Relaxed crystal structures

LaOCl (P4/nmm), relaxed in r2SCAN+D4:
{"group": "P4/nmm", "origin": 2, "cell": {"a": 4.109, "c": 6.915}, "sites": [["La", "2c", 0.25, 0.25, 0.1751], ["O", "2a", 0.75, 0.25, 0], ["Cl", "2c", 0.25, 0.25, 0.6312]]}

La4O5Cl2 (R-3m), relaxed in r2SCAN+D4:
{"group": "R-3m", "cell": {"a": 4.001, "c": 46.856}, "sites": [["La", "6c", 0, 0, 0.6978], ["La", "6c", 0, 0, 0.4297], ["O", "3a", 0, 0, 0], ["O", "6c", 0, 0, 0.378], ["O", "6c", 0, 0, 0.7492], ["Cl", "6c", 0, 0, 0.1348]]}

Y4O5Cl2 (R-3m), relaxed in r2SCAN+D4:
{"group": "R-3m", "cell": {"a": 3.72, "c": 45.583}, "sites": [["Y", "6c", 0, 0, 0.6978], ["Y", "6c", 0, 0, 0.4277], ["O", "3a", 0, 0, 0], ["O", "6c", 0, 0, 0.3772], ["O", "6c", 0, 0, 0.748], ["Cl", "6c", 0, 0, 0.1329]]}

Y2Al2O5Cl2 (I4/mmm), relaxed in r2SCAN+D4:
{"group": "I4/mmm", "cell": {"a": 3.649, "c": 25.138}, "sites": [["Y", "4e", 0, 0, 0.3582], ["Al", "4e", 0, 0, 0.0663], ["O", "8g", 0, 0.5, 0.094], ["O", "2a", 0, 0, 0], ["Cl", "4e", 0, 0, 0.2004]]}

AlSbO3 (R-3), relaxed in r2SCAN+D4:
{"group": "R-3", "cell": {"a": 4.868, "c": 20.425}, "sites": [["Al", "6c", 0, 0, 0.1667], ["Sb", "6c", 0, 0, 0.4019], ["O", "18f", 0.3336, 0.0194, 0.2175]]}

GaAlCl4 (P4/n), relaxed in r2SCAN+D4:
{"group": "P4/n", "origin": 2, "cell": {"a": 7.908, "c": 5.252}, "sites": [["Al", "2a", 0.25, 0.75, 0], ["Ga", "2c", 0.25, 0.25, 0.9364], ["Cl", "8g", 0.3493, 0.5516, 0.236]]}

GaAlCl4 (P4/nbm), relaxed in r2SCAN+D4:
{"group": "P4/nbm", "origin": 2, "cell": {"a": 7.451, "c": 5.755}, "sites": [["Ga", "2a", 0.25, 0.25, 0], ["Al", "2d", 0.75, 0.25, 0.5], ["Cl", "8m", 0.0909, 0.9091, 0.2641]]}
